Relaxed structures from a DFT study of an O vacancy near the interface of Al2O3 on 4H-SiC(0001)

They can include metastable forms and reference structures, such as a clean host or a free molecule. Learned potentials proposed many of the starting structures, and made any amorphous part.

A periodic cell (Al100C150H8O161Si150, charge +1, net moment 1 μB), relaxed in HSE06:
569
Lattice="10.6706 11.0892 0 -11.5242 11.0892 0 0.2194 0.2714 24.2736" pbc="T T T"
C -3.359 11.877 0.129
C 7.738 11.878 0.126
C -0.784 3.074 0.225
C -3.796 3.737 0.218
C -4.623 6.646 0.232
C 0.426 8.199 0.217
C -5.522 9.617 0.189
C 5.577 9.619 0.187
C -1.211 14.161 0.224
C -4.222 14.826 0.216
C -7.254 15.518 0.182
C 3.845 15.519 0.186
C -5.049 17.736 0.228
C -0.001 19.286 0.212
C 0.044 0.081 0.287
C -7.679 7.506 0.28
C 3.419 7.507 0.276
C -2.429 8.903 0.255
C -8.522 10.469 0.275
C 2.577 10.471 0.278
C -0.382 11.17 0.295
C -6.361 12.596 0.321
C 4.736 12.598 0.325
C -2.855 19.992 0.251
C 2.202 2.327 0.375
C 1.279 5.228 0.373
C -1.649 5.969 0.434
C 1.778 13.417 0.378
C 0.853 16.313 0.367
C -2.074 17.057 0.431
Si -2.502 2.512 0.797
Si -6.369 6.181 0.776
Si 4.729 6.182 0.77
Si -4.214 8.39 0.799
Si 6.885 8.392 0.796
Si -5.051 11.343 0.811
Si 6.048 11.346 0.812
Si -2.929 13.6 0.796
Si -5.928 14.348 0.848
Si 0.447 1.83 0.885
Si -3.378 5.438 0.912
Si 1.694 7.006 0.873
Si -7.187 9.198 0.908
Si 3.911 9.2 0.906
Si -10.235 9.889 0.886
Si 0.864 9.891 0.891
Si -2.108 10.671 0.862
Si 8.989 10.671 0.858
Si 0.022 12.92 0.887
Si 5.17 14.349 0.853
Si -3.803 16.527 0.907
Si 1.267 18.092 0.871
Si 2.625 4.045 1.006
Si -1.195 7.69 0.995
Si -8.045 12.15 0.987
Si 3.053 12.152 0.993
Si 2.199 15.134 1.009
Si -1.621 18.778 0.991
Si -0.402 4.73 1.06
Si -0.827 15.818 1.058
C -2.506 2.511 2.73
C -6.369 6.213 2.714
C 4.729 6.214 2.707
C -4.199 8.426 2.719
C 6.9 8.428 2.715
C -5.063 11.373 2.729
C 6.035 11.376 2.731
C -2.931 13.599 2.727
C 0.483 1.792 2.779
C -3.374 5.459 2.797
C 1.744 6.957 2.777
C -1.225 7.696 2.848
C -7.215 9.192 2.782
C 3.883 9.195 2.78
C -10.191 9.913 2.776
C 0.907 9.915 2.781
C -2.083 10.656 2.759
C 9.014 10.656 2.757
C -8.059 12.135 2.83
C 3.039 12.137 2.836
C 0.058 12.882 2.783
C -5.929 14.347 2.752
C 5.169 14.347 2.759
C -3.799 16.548 2.791
C 1.317 18.043 2.778
C -1.65 18.784 2.845
C 2.61 4.014 2.85
C -0.388 4.73 2.889
C 2.184 15.103 2.856
C -0.812 15.818 2.889
Si -1.236 1.291 3.395
Si -2.109 4.222 3.437
Si -5.087 4.984 3.398
Si 3.041 5.748 3.415
Si -2.945 7.191 3.412
Si -5.919 7.934 3.365
Si 5.179 7.937 3.357
Si -8.918 8.678 3.412
Si 2.181 8.681 3.411
Si -0.805 9.43 3.42
Si -3.789 10.149 3.38
Si 7.309 10.151 3.38
Si -6.761 10.897 3.415
Si 4.338 10.9 3.418
Si -9.775 11.634 3.417
Si 1.323 11.637 3.423
Si -1.662 12.38 3.395
Si -4.639 13.104 3.365
Si 6.458 13.106 3.373
Si -7.618 13.866 3.434
Si 3.48 13.867 3.444
Si -2.534 15.311 3.433
Si -5.513 16.073 3.387
Si 2.614 16.836 3.423
Si -3.371 18.281 3.407
Si -1.232 20.519 3.418
Si 0.904 3.499 3.46
Si 0.054 6.468 3.461
Si 0.479 14.589 3.467
Si -0.372 17.556 3.463
C -1.232 1.289 5.296
C 0.909 3.497 5.333
C -2.095 4.232 5.323
C 3.042 5.731 5.307
C 0.055 6.462 5.333
C -2.943 7.196 5.305
C -5.925 7.93 5.278
C 5.175 7.936 5.268
C 2.186 8.676 5.303
C -0.801 9.427 5.307
C -3.791 10.147 5.28
C 7.306 10.15 5.282
C -6.775 10.891 5.301
C 4.324 10.895 5.305
C -9.767 11.63 5.304
C 1.331 11.634 5.313
C -1.656 12.378 5.295
C -4.645 13.105 5.273
C 6.451 13.107 5.284
C -7.624 13.852 5.315
C 3.474 13.855 5.328
C 0.486 14.587 5.344
C -2.52 15.321 5.318
C -5.507 16.072 5.285
C 5.59 16.071 5.299
C 2.616 16.817 5.318
C -0.372 17.548 5.338
C -3.369 18.287 5.298
C 1.758 19.762 5.305
C -1.229 20.516 5.305
Si 0.479 1.77 5.93
Si 2.62 3.999 5.931
Si -0.379 4.732 5.937
Si -3.372 5.472 5.931
Si 4.75 6.218 5.919
Si 1.762 6.955 5.938
Si -1.233 7.699 5.926
Si -4.223 8.426 5.92
Si 6.876 8.428 5.915
Si -7.203 9.163 5.923
Si 3.896 9.166 5.918
Si 0.908 9.907 5.931
Si -2.089 10.652 5.916
Si 9.008 10.652 5.917
Si -5.068 11.379 5.91
Si 6.029 11.382 5.92
Si -8.057 12.123 5.922
Si 3.043 12.126 5.933
Si 0.051 12.861 5.939
Si -2.947 13.598 5.924
Si 8.149 13.599 5.931
Si -5.913 14.346 5.915
Si 5.184 14.347 5.935
Si -0.807 15.819 5.945
Si -3.798 16.562 5.919
Si 4.321 17.301 5.94
Si 1.335 18.041 5.947
Si -1.661 18.787 5.925
Si 0.48 20.993 5.928
Si 2.196 15.089 5.951
C 0.487 1.766 7.811
C 2.622 3.992 7.815
C -0.374 4.733 7.816
C -3.36 5.476 7.816
C 4.753 6.214 7.809
C 1.762 6.945 7.821
C -1.23 7.701 7.804
C -4.226 8.424 7.809
C 6.875 8.424 7.803
C -7.208 9.161 7.819
C 3.89 9.165 7.814
C 0.913 9.898 7.817
C -2.09 10.65 7.801
C 9.007 10.651 7.804
C -5.079 11.373 7.796
C 6.019 11.374 7.81
C -8.057 12.122 7.806
C 3.044 12.125 7.82
C 0.055 12.857 7.824
C -2.951 13.597 7.812
C 8.148 13.599 7.824
C -5.91 14.348 7.802
C 5.189 14.346 7.831
C 2.199 15.08 7.844
C -0.804 15.815 7.827
C -3.786 16.566 7.801
C 4.324 17.292 7.838
C 1.336 18.028 7.831
C -1.658 18.788 7.803
C 0.485 20.983 7.813
Si -0.801 2.999 8.414
Si 1.34 5.218 8.442
Si -1.653 5.981 8.439
Si 3.468 7.438 8.443
Si 0.477 8.171 8.446
Si -2.52 8.923 8.433
Si -8.484 10.403 8.449
Si -0.375 11.124 8.429
Si -3.386 11.868 8.431
Si 7.714 11.866 8.442
Si -6.345 12.619 8.419
Si 4.755 12.621 8.448
Si -9.326 13.356 8.44
Si -1.242 14.083 8.434
Si -4.209 14.857 8.447
Si -7.192 15.575 8.431
Si -2.083 17.068 8.438
Si -5.06 17.787 8.45
Si 0.049 19.256 8.447
Si -2.945 20.012 8.434
Si -0.798 22.212 8.425
Si -4.636 6.698 8.466
Si 5.597 9.644 8.452
Si -5.502 9.65 8.455
Si 2.615 10.405 8.45
Si 1.767 13.353 8.453
Si 6.887 14.859 8.473
Si 3.911 15.563 8.487
Si 0.907 16.303 8.461
Si 3.04 18.525 8.461
C -0.799 2.993 10.285
C 1.346 5.203 10.341
C -1.628 6.001 10.312
C 3.457 7.426 10.338
C 0.489 8.162 10.344
C -2.526 8.931 10.311
C 8.573 8.931 10.315
C -0.374 11.109 10.312
C -3.413 11.859 10.324
C 7.689 11.86 10.346
C -6.346 12.632 10.291
C 4.754 12.623 10.331
C -1.26 14.068 10.316
C -7.192 15.567 10.325
C -2.065 17.085 10.309
C -5.051 17.775 10.339
C 0.058 19.242 10.342
C -0.793 22.199 10.306
C -4.628 6.69 10.354
C -5.517 9.64 10.358
C 5.581 9.621 10.352
C -8.486 10.415 10.356
C 2.614 10.416 10.363
C -9.32 13.362 10.356
C 1.767 13.351 10.368
C -4.201 14.879 10.361
C 6.907 14.877 10.397
C 3.917 15.539 10.416
C 0.905 16.281 10.362
C 3.031 18.513 10.36
Si 8.171 13.592 10.844
Si 0.48 1.755 10.878
Si 2.633 3.999 10.938
Si -0.38 4.733 10.908
Si 4.767 6.205 10.933
Si 3.87 9.137 10.941
Si 0.905 9.882 10.943
Si 9.005 10.648 10.9
Si -2.107 10.651 10.892
Si 0.034 12.841 10.894
Si -2.981 13.579 10.886
Si -5.9 14.346 10.909
Si -0.834 15.809 10.933
Si 0.482 20.961 10.941
Si -3.292 5.543 11.039
Si 1.756 6.912 10.953
Si -1.235 7.727 10.956
Si -4.225 8.416 10.991
Si 6.878 8.403 10.989
Si -7.224 9.15 10.954
Si 5.964 11.338 10.985
Si -5.128 11.367 10.972
Si -8.03 12.147 10.958
Si 3.065 12.146 10.959
Si 5.23 14.307 11.036
Si 2.186 15.07 10.964
Si -3.728 16.616 11.024
Si 4.341 17.294 10.972
Si 1.325 17.995 10.963
Si -1.665 18.806 10.955
H 0.468 1.716 12.358
H 4.729 6.184 12.425
H 0.046 12.796 12.371
O -0.413 4.708 12.498
O 9.107 10.744 12.534
O -2.033 10.751 12.528
O -3.128 13.51 12.544
O 8.196 13.546 12.512
O -0.937 15.766 12.516
H 4.305 17.295 12.465
O 2.786 4.025 12.623
O 1.834 6.872 12.621
O -1.339 7.935 12.611
O -4.183 8.301 12.59
O 6.915 8.26 12.588
O -7.363 9.236 12.609
O 3.693 9.194 12.607
O 0.885 9.712 12.595
O 5.685 11.273 12.596
O -5.367 11.398 12.596
O -7.89 12.245 12.638
O -5.914 14.288 12.581
O 1.4 17.944 12.631
O -1.776 18.99 12.61
O 0.455 20.76 12.586
O -3.045 5.738 12.664
O 3.172 12.218 12.677
O 5.359 14.133 12.697
O 2.205 15.048 12.657
O -3.482 16.762 12.664
Al 4.196 10.755 13.439
Al -2.966 7.473 13.543
Al -6.858 10.812 13.463
Al -7.494 14.012 13.547
Al 2.02 8.49 13.64
Al 6.788 13.641 13.63
Al -2.221 15.297 13.624
Al -3.391 18.534 13.555
Al -1.569 4.216 13.684
Al -0.962 9.502 13.659
Al -2.016 12.189 13.71
Al 9.233 12.191 13.687
Al 1.584 19.578 13.662
Al -1.341 20.547 13.67
Al -4.633 13.493 13.763
Al 2.936 13.75 13.789
Al 2.565 5.438 13.917
Al 2.055 16.507 13.921
O -1.288 13.77 14.119
O -0.697 2.679 14.161
O -0.646 11.201 14.385
O 10.517 11.154 14.389
O 7.561 12.201 14.515
O -3.199 3.864 14.584
O -2.392 8.956 14.609
O -8.378 10.137 14.593
O 2.728 10.172 14.599
O -3.596 12.148 14.599
O -6.376 13.087 14.642
O -3.813 14.908 14.578
O -2.814 20.025 14.604
O 3.944 4.424 14.72
O 2.861 7.113 14.718
O 1.551 12.864 14.699
O 2.438 18.138 14.727
O 0.491 8.907 14.785
Al 1.038 10.982 14.839
O 3.37 15.31 14.761
O 0.051 19.877 14.772
Al -9.982 11.059 14.885
O -9.453 12.77 14.917
O 1.302 4.569 14.982
O -1.253 5.359 15.045
Al 0.157 13.939 15.038
O 0.769 15.658 14.962
O -1.789 16.375 15.039
Al 0.767 2.818 15.101
O -5.966 10.498 15.142
O -3.454 6.88 15.225
O 5.078 10.683 15.155
O -3.912 17.947 15.231
Al -3.058 5.235 15.703
Al 6.711 11.284 15.716
Al -3.598 16.26 15.727
Al -4.433 11.216 15.781
Al 0.196 5.525 16.003
Al -0.333 16.616 15.996
Al -7.283 9.634 16.073
Al 3.797 9.663 16.095
Al -2.944 8.437 16.215
Al 4.253 12.427 16.21
Al -6.801 12.49 16.236
Al -3.378 19.511 16.205
Al -7.087 15.502 16.413
Al 3.968 15.466 16.416
Al 2.835 7.201 16.477
Al 2.397 18.262 16.482
O 0.978 6.948 16.614
Al 0.367 8.662 16.614
O -10.517 10.691 16.621
O 0.6 10.768 16.616
O -0.576 13.501 16.625
O 0.527 18.003 16.627
Al -0.061 19.733 16.6
O -0.112 2.422 16.656
O 5.95 12.627 16.701
O 5.757 15.503 16.712
O -6.581 8.017 16.818
O 4.527 8.063 16.803
O -8.795 8.896 16.844
O 7.336 10.09 16.848
O -5.3 15.494 16.768
O 2.296 8.923 16.852
O -3.742 10.046 16.891
O -5.141 12.499 16.897
O -7.643 11.143 17.023
O 3.463 11.129 17.091
O 3.604 13.843 17.136
O -7.485 13.887 17.138
O -1.832 19.585 17.149
O -1.392 8.506 17.151
O -2.198 5.11 17.303
O 3.251 5.572 17.263
O -2.64 16.188 17.31
O 2.802 16.627 17.257
Al 0.235 0.959 17.566
O 0.36 4.741 17.646
Al -0.203 12.09 17.611
O -0.1 15.814 17.644
O -3.808 7.477 17.701
Al -4.689 14.056 17.706
Al 6.414 14.112 17.654
O -4.243 18.583 17.7
Al -1.052 3.599 17.758
Al -1.501 14.682 17.76
Al -9.184 10.453 17.863
Al 1.894 10.467 17.891
O -3.002 13.746 18.108
O 8.093 13.753 18.05
Al -5.476 7.794 18.196
Al 5.618 7.81 18.201
Al 1.897 5.183 18.435
Al -2.457 6.52 18.361
O -9.687 12.198 18.389
O 1.412 12.213 18.416
Al 1.438 16.269 18.419
Al -2.901 17.599 18.357
O -1.45 11.228 18.544
O 9.641 11.261 18.525
O 0.577 9.108 18.618
Al -8.25 13.21 18.581
Al 2.857 13.212 18.601
O 0.149 20.171 18.623
Al -3.987 10.324 18.681
Al 7.126 10.334 18.659
O -5.565 9.495 18.88
O 5.541 9.509 18.877
Al -1.209 9.121 18.988
Al -1.628 20.175 18.984
O -0.487 2.657 19.245
O 2.371 3.564 19.208
O -0.868 13.675 19.199
O 1.947 14.659 19.207
O 5.733 14.58 19.338
O -1.279 7.275 19.422
O -8.405 10.001 19.351
O 2.685 10.014 19.376
Al -2.39 12.551 19.406
Al 8.708 12.579 19.383
O -5.377 14.567 19.367
O -1.716 18.347 19.417
O -5.74 6.479 19.514
O 5.352 6.485 19.51
O -4.158 11.911 19.543
O 6.935 11.932 19.491
O -6.93 12.285 19.485
O 4.182 12.289 19.486
O -2.922 9.319 19.615
O 8.183 9.327 19.598
O 1.691 6.452 19.691
Al -6.796 10.474 19.684
Al 4.303 10.478 19.686
O 1.259 17.532 19.685
O -2.962 5.534 19.752
O -3.406 16.624 19.754
Al 1.346 19.52 19.845
Al -4.621 5.143 19.947
Al 1.771 8.436 19.851
Al -5.061 16.226 19.948
Al 0.999 2.852 20.123
Al 0.586 13.928 20.119
Al 5.487 13.172 20.446
Al -5.627 13.159 20.467
O -7.729 8.134 20.617
O 3.374 8.141 20.612
Al -1.67 6.309 20.924
Al -2.104 17.393 20.922
O -1.328 20.803 20.945
O -0.901 9.724 20.95
Al -6.677 6.9 21.067
Al 4.42 6.905 21.071
O -10.023 12.471 21.052
O 1.085 12.469 21.066
O 0.676 4.194 21.2
O -1.915 12.27 21.204
O 9.173 12.257 21.189
O 0.234 15.272 21.188
Al 1.501 5.823 21.439
Al -2.586 9.198 21.414
Al 8.509 9.202 21.405
O -6.593 10.327 21.445
O 4.505 10.331 21.447
Al 1.07 16.903 21.43
O 1.358 9.09 21.534
Al -0.381 11.367 21.508
Al 10.71 11.363 21.496
O 0.931 20.183 21.528
O 3.418 5.48 21.608
O -7.119 13.652 21.612
O 3.987 13.66 21.605
O 2.989 16.567 21.609
O -0.081 6.852 21.738
O -2.825 7.41 21.71
O -0.511 17.936 21.733
O -3.253 18.504 21.703
O -4.649 5.157 21.779
O -4.331 13.437 21.791
O 6.775 13.441 21.776
O -5.083 16.249 21.781
O -5.375 7.881 21.862
O 5.724 7.886 21.86
O -1.856 4.708 22.014
O -3.836 10.368 21.973
O 7.257 10.373 21.96
O -2.289 15.794 22.011
Al -8.079 9.331 22.054
Al 3.019 9.336 22.052
Al -8.555 12.536 22.14
Al 2.558 12.538 22.143
Al -3.276 12.041 22.388
Al 7.825 12.042 22.382
Al -3.442 3.967 22.524
Al -0.012 8.527 22.549
Al -5.352 9.599 22.498
Al 5.747 9.603 22.497
Al -3.876 15.055 22.524
Al -0.44 19.614 22.539
Al -4.215 6.793 22.577
Al -7.595 15.16 22.627
Al 3.508 15.163 22.629
Al -4.641 17.884 22.574
Al -0.265 4.227 22.744
Al -0.696 15.311 22.741
O -8.348 10.965 23.047
O -7.572 8.055 23.143
O 3.524 8.054 23.138
O -1.741 9.143 23.129
O 2.753 10.966 23.051
O -11.154 11.435 23.147
O -2.17 20.236 23.124
O 2.6 2.82 23.194
O 1.221 5.27 23.233
O -0.055 11.427 23.156
O 2.185 13.908 23.198
O 0.793 16.351 23.226
H -6.167 12.86 23.501
H 4.931 12.865 23.505
H -1.381 6.287 23.62
H -1.802 17.375 23.617
